Relaxed crystal structures

La5AgTi2O7S5 (Pnma), relaxed in r2SCAN:
{"group": "Pnma", "cell": {"a": 19.596, "b": 3.969, "c": 18.459}, "sites": [["Ag", "4c", 0.1371, 0.25, 0.1526], ["La", "4c", 0.0399, 0.25, 0.8039], ["La", "4c", 0.1822, 0.25, 0.4705], ["La", "4c", 0.309, 0.25, 0.2148], ["La", "4c", 0.3935, 0.25, 0.4977], ["La", "4c", 0.4884, 0.25, 0.1229], ["Ti", "4c", 0.1967, 0.25, 0.886], ["Ti", "4c", 0.3773, 0.25, 0.8314], ["O", "4c", 0.1069, 0.25, 0.9229], ["O", "4c", 0.1192, 0.25, 0.3464], ["O", "4c", 0.1708, 0.25, 0.7921], ["O", "4c", 0.2945, 0.25, 0.8936], ["O", "4c", 0.3002, 0.25, 0.4009], ["O", "4c", 0.4287, 0.25, 0.2463], ["O", "4c", 0.4692, 0.25, 0.8061], ["S", "4c", 0.0254, 0.25, 0.0894], ["S", "4c", 0.129, 0.25, 0.62], ["S", "4c", 0.22, 0.25, 0.0415], ["S", "4c", 0.3168, 0.25, 0.7211], ["S", "4c", 0.432, 0.25, 0.9669]]}

La2SnO2S3 (Pnma), relaxed in r2SCAN:
{"group": "Pnma", "cell": {"a": 5.895, "b": 19.171, "c": 5.881}, "sites": [["La", "8d", 0.252, 0.063, 0.002], ["O", "8d", 0.0008, -0.0004, 0.2487], ["S", "8d", 0.2563, 0.1339, 0.5128], ["Sn", "4c", 0.1535, 0.25, 0.4295], ["S", "4c", 0.7425, 0.25, 0.4814]]}

Ac2SnO2S3 (Pnma), relaxed in r2SCAN:
{"group": "Pnma", "cell": {"a": 6.068, "b": 19.367, "c": 6.088}, "sites": [["Ac", "8d", 0.2519, 0.0653, 0.002], ["O", "8d", 0.001, -0.0007, 0.2487], ["S", "8d", 0.256, 0.1366, 0.5141], ["Sn", "4c", 0.1515, 0.25, 0.421], ["S", "4c", 0.7499, 0.25, 0.4728]]}

Ba3CdIn2O5S2 (I-4m2), relaxed in r2SCAN:
{"group": "I-4m2", "cell": {"a": 4.215, "c": 28.2}, "sites": [["Ba", "2b", 0, 0, 0.5], ["Ba", "4e", 0, 0, 0.3566], ["In", "4e", 0, 0, 0.0736], ["O", "2a", 0, 0, 0], ["O", "4f", 0, 0.5, 0.0843], ["O", "4f", 0, 0.5, 0.9176], ["Cd", "2c", 0, 0.5, 0.25], ["S", "4e", 0, 0, 0.1958]]}

Ba2CdZnO2S2 (I-4m2), relaxed in r2SCAN:
{"group": "I-4m2", "cell": {"a": 4.118, "c": 19.528}, "sites": [["Ba", "4e", 0, 0, 0.4083], ["Zn", "2a", 0, 0, 0], ["O", "4f", 0, 0.5, 0.002], ["Cd", "2c", 0, 0.5, 0.25], ["S", "4e", 0, 0, 0.1696]]}

La4CdZnO6S2 (I-4m2), relaxed in r2SCAN:
{"group": "I-4m2", "cell": {"a": 4.036, "c": 30.506}, "sites": [["Zn", "2a", 0, 0, 0], ["O", "4f", 0, 0.5, 0.0023], ["La", "4e", 0, 0, 0.4392], ["O", "4f", 0, 0.5, 0.1031], ["O", "4f", 0, 0.5, 0.8988], ["La", "4e", 0, 0, 0.1433], ["S", "4e", 0, 0, 0.3028], ["Cd", "2c", 0, 0.5, 0.25]]}

Ac2CdO2S2 (P-4m2), relaxed in r2SCAN:
{"group": "P-4m2", "cell": {"a": 4.119, "c": 9.198}, "sites": [["O", "1a", 0, 0, 0], ["O", "1b", 0.5, 0.5, 0], ["Ac", "2g", 0, 0.5, 0.1441], ["S", "2g", 0, 0.5, 0.6713], ["Cd", "1d", 0, 0, 0.5]]}

Ba4Cd3O4S3 (P63mc), relaxed in r2SCAN:
{"group": "P6_3mc", "cell": {"a": 4.177, "c": 43.762}, "sites": [["Cd", "2b", "1/3", "2/3", 0], ["S", "2a", 0, 0, 0.0217], ["Ba", "2b", "1/3", "2/3", 0.5763], ["O", "2b", "1/3", "2/3", 0.0991], ["Ba", "2a", 0, 0, 0.146], ["O", "2b", "1/3", "2/3", 0.6643], ["Cd", "2b", "1/3", "2/3", 0.7127], ["S", "2a", 0, 0, 0.2344], ["Ba", "2b", "1/3", "2/3", 0.2892], ["O", "2b", "1/3", "2/3", 0.8079], ["Cd", "2b", "1/3", "2/3", 0.8563], ["S", "2b", "1/3", "2/3", 0.3781], ["Ba", "2a", 0, 0, 0.4328], ["O", "2b", "1/3", "2/3", 0.9515]]}

Ba4Cd3O4S3 (R3m), relaxed in r2SCAN:
{"group": "R3m", "cell": {"a": 4.218, "c": 66.032}, "sites": [["Cd", "3a", 0, 0, 0], ["S", "3a", 0, 0, 0.3469], ["Ba", "3a", 0, 0, 0.7169], ["O", "3a", 0, 0, 0.0638], ["Ba", "3a", 0, 0, 0.1023], ["O", "3a", 0, 0, 0.7796], ["Cd", "3a", 0, 0, 0.8119], ["S", "3a", 0, 0, 0.159], ["Ba", "3a", 0, 0, 0.529], ["O", "3a", 0, 0, 0.8738], ["Cd", "3a", 0, 0, 0.906], ["S", "3a", 0, 0, 0.5863], ["Ba", "3a", 0, 0, 0.2897], ["O", "3a", 0, 0, 0.9678]]}

Ba4Cd3O4S3 (P63mc), relaxed in r2SCAN:
{"group": "P6_3mc", "cell": {"a": 4.206, "c": 44.297}, "sites": [["Cd", "2b", "1/3", "2/3", 0], ["S", "2b", "1/3", "2/3", 0.5206], ["Ba", "2a", 0, 0, 0.0751], ["O", "2b", "1/3", "2/3", 0.0959], ["Ba", "2b", "1/3", "2/3", 0.1537], ["O", "2b", "1/3", "2/3", 0.6705], ["Cd", "2b", "1/3", "2/3", 0.7186], ["S", "2b", "1/3", "2/3", 0.2394], ["Ba", "2a", 0, 0, 0.2939], ["O", "2b", "1/3", "2/3", 0.8114], ["Cd", "2b", "1/3", "2/3", 0.8594], ["S", "2a", 0, 0, 0.38], ["Ba", "2b", "1/3", "2/3", 0.4345], ["O", "2b", "1/3", "2/3", 0.952]]}
